Relaxed surfaces of NiHf6Te8 (R-3)

Miller indices refer to the conventional cell with roughly a = 11.5 Å, c = 12.8 Å. A slab's termination, or an adsorbate's site, needn't be the most stable one. Unless it was free, the lattice is the bulk crystal's, which may come from another functional.

A (10-11) slab (12 Hf, 2 Ni and 16 Te atoms), relaxed in r2SCAN:
30
Lattice="7.8793 0 0 -0.3419 7.8718 0 0 0 28.7453" pbc="T T F"
Te 6.378 1.23 7.483
Te 4.835 5.13 8.209
Hf 7.265 6.649 8.25
Te 2.28 0.276 8.615
Te 0.889 4.328 9.499
Hf 4.58 7.709 9.685
Hf 7.785 1.672 10.026
Ni 6.832 7.212 10.473
Hf 6.124 4.937 10.815
Hf 1.229 6.822 11.169
Te 5.229 2.256 11.392
Te 3.855 6.292 12.221
Te 1.333 1.457 12.612
Hf 6.38 7.853 12.758
Te -0.175 5.256 13.337
Te 6.003 0.831 15.408
Hf 6.985 6.105 15.987
Te 4.495 4.63 16.133
Te 1.631 7.666 16.525
Te 0.599 3.831 17.353
Hf 4.257 7.137 17.576
Hf 7.584 1.149 17.93
Ni 6.533 6.747 18.272
Hf 5.922 4.415 18.719
Hf 0.906 6.249 19.06
Te 4.939 1.758 19.246
Te 3.548 5.81 20.13
Te 0.992 0.957 20.536
Hf 6.1 7.309 20.495
Te 7.329 4.857 21.262

A (11-23) slab (24 Hf, 4 Ni and 32 Te atoms), relaxed in r2SCAN:
60
Lattice="7.8793 0 0 0.3419 17.9185 0 0 0 31.2966" pbc="T T F"
Te 4.99 1.346 7.511
Te 1.329 17.734 7.491
Hf 6.687 17.002 8.696
Hf 7.489 2.058 8.853
Te 8.117 14.871 10.175
Te 4.319 16.376 10.421
Hf 1.718 17.588 10.429
Ni 6.94 0.453 10.473
Hf 4.722 1.429 10.462
Te 2.065 2.549 10.459
Te 6.2 3.983 10.577
Te 0.906 10.651 10.952
Te 4.878 12.216 10.997
Hf 6.287 9.983 12.137
Hf 6.807 16.712 12.143
Hf 7.532 1.982 12.297
Hf 7.455 12.994 12.251
Te 1.42 17.518 13.34
Te 4.936 1.074 13.406
Te 7.667 7.801 13.622
Te 3.9 9.284 13.878
Hf 1.292 10.501 13.858
Ni 6.867 11.331 13.95
Hf 4.624 12.199 13.902
Te 1.99 13.374 13.969
Te 6.074 14.811 14.18
Te 0.608 3.647 14.426
Te 4.469 5.185 14.491
Hf 5.83 2.83 15.506
Hf 6.389 9.621 15.58
Hf 6.976 5.937 15.717
Hf 7.535 12.728 15.791
Te 1.017 10.373 16.806
Te 4.878 11.911 16.871
Te 7.291 0.747 17.116
Te 3.496 2.184 17.328
Ni 6.498 4.227 17.347
Hf 0.862 3.359 17.394
Hf 4.194 5.057 17.439
Te 1.586 6.274 17.419
Te 5.698 7.757 17.675
Te 0.55 14.484 17.89
Te 4.408 15.959 17.956
Hf 5.91 2.564 19.045
Hf 5.833 13.576 19
Hf 7.078 5.575 19.159
Hf 6.9 16.765 19.153
Te 0.608 3.342 20.299
Te 4.58 4.907 20.344
Te 7.165 11.575 20.719
Te 3.421 13.01 20.837
Hf 0.764 14.13 20.834
Ni 6.425 15.106 20.824
Hf 4.11 15.889 20.868
Te 1.509 17.101 20.876
Te 5.248 0.687 21.121
Hf 5.876 13.5 22.443
Hf 7.02 16.475 22.601
Te 0.496 14.212 23.786
Te 4.499 15.743 23.806

A (2-1-13) slab (24 Hf, 4 Ni and 32 Te atoms), relaxed in r2SCAN:
60
Lattice="7.8793 0 0 -0.3419 17.9185 0 0 0 31.1791" pbc="T T F"
Te 5.258 2.267 7.568
Hf 7.752 3.628 8.224
Te 1.251 1.01 8.412
Te 6.48 6.193 8.517
Te 2.359 4.941 9.223
Hf 6.613 1.122 9.846
Hf 5.011 4.055 9.936
Ni 7.23 3.27 10.485
Hf 1.669 2.578 10.874
Te 4.848 9.454 10.883
Hf -0.022 5.555 11.057
Te 4.269 1.624 11.631
Hf 7.276 10.806 11.582
Te 0.909 8.198 11.72
Te 6.046 13.361 11.929
Te 0.202 0.238 12.252
Te 5.269 5.483 12.53
Te 1.936 12.025 12.57
Hf 6.797 2.875 12.826
Hf 6.146 8.153 13.154
Te 1.4 4.231 13.297
Hf 4.576 11.139 13.32
Ni 6.827 10.37 13.831
Hf 1.221 9.729 14.316
Hf 7.423 12.671 14.413
Te 4.51 16.468 14.499
Te 3.853 8.783 14.994
Hf 7.003 17.833 15.015
Te 0.622 15.188 15.295
Te 6.025 2.525 15.581
Te 7.682 7.379 15.598
Te 4.864 12.634 15.884
Te 1.975 1.121 16.185
Hf 6.362 9.989 16.164
Te 0.975 11.355 16.68
Hf 5.942 15.151 16.766
Hf 4.607 0.175 16.863
Ni 6.538 17.453 17.348
Te 4.427 5.673 17.882
Hf 0.91 16.684 17.859
Hf 7.561 1.751 18.025
Hf 6.911 7.029 18.354
Te 0.559 4.421 18.649
Te 3.55 15.798 18.609
Te 5.626 9.666 18.927
Te 7.319 14.462 19.25
Te 4.919 1.706 19.46
Te 1.558 8.28 19.548
Hf 6.09 17.017 19.597
Hf 5.85 4.349 20.122
Te 0.98 0.45 20.296
Hf 4.158 7.326 20.305
Ni 6.477 6.634 20.694
Hf 0.817 5.849 21.243
Hf 7.094 8.782 21.333
Te 3.468 4.963 21.956
Te 7.227 3.711 22.662
Te 4.576 8.894 22.767
Hf 5.955 6.276 22.955
Te 0.57 7.637 23.611

A (01-12) slab (12 Hf, 2 Ni and 16 Te atoms), relaxed in r2SCAN:
30
Lattice="7.8793 0 0 0 11.3821 0 0 0 26.5416" pbc="T T F"
Te 5.245 11.311 7.482
Te 1.239 9.845 7.912
Hf 7.743 1.014 8.524
Hf 6.603 9.516 9.305
Te 6.469 3.379 9.581
Te 2.34 1.967 9.883
Hf 4.993 0.902 10.275
Ni 7.213 11.37 10.569
Hf 1.648 10.597 10.744
Te 4.249 9.458 11.153
Te 0.171 7.94 11.34
Hf 7.825 1.999 11.807
Hf 6.772 10.292 12.674
Te 4.796 5.643 13
Te 5.235 1.49 13.177
Te 0.935 4.201 13.365
Te 1.373 0.048 13.542
Hf 7.277 6.781 13.867
Hf 6.224 3.692 14.735
Te 5.999 9.133 15.202
Te 1.92 7.615 15.389
Hf 4.521 6.476 15.797
Ni 6.836 5.703 15.973
Hf 1.177 4.789 16.266
Te 3.829 3.724 16.658
Te 7.58 2.312 16.961
Hf 7.446 7.557 17.237
Hf 6.306 4.677 18.017
Te 4.931 7.228 18.63
Te 0.924 5.763 19.06
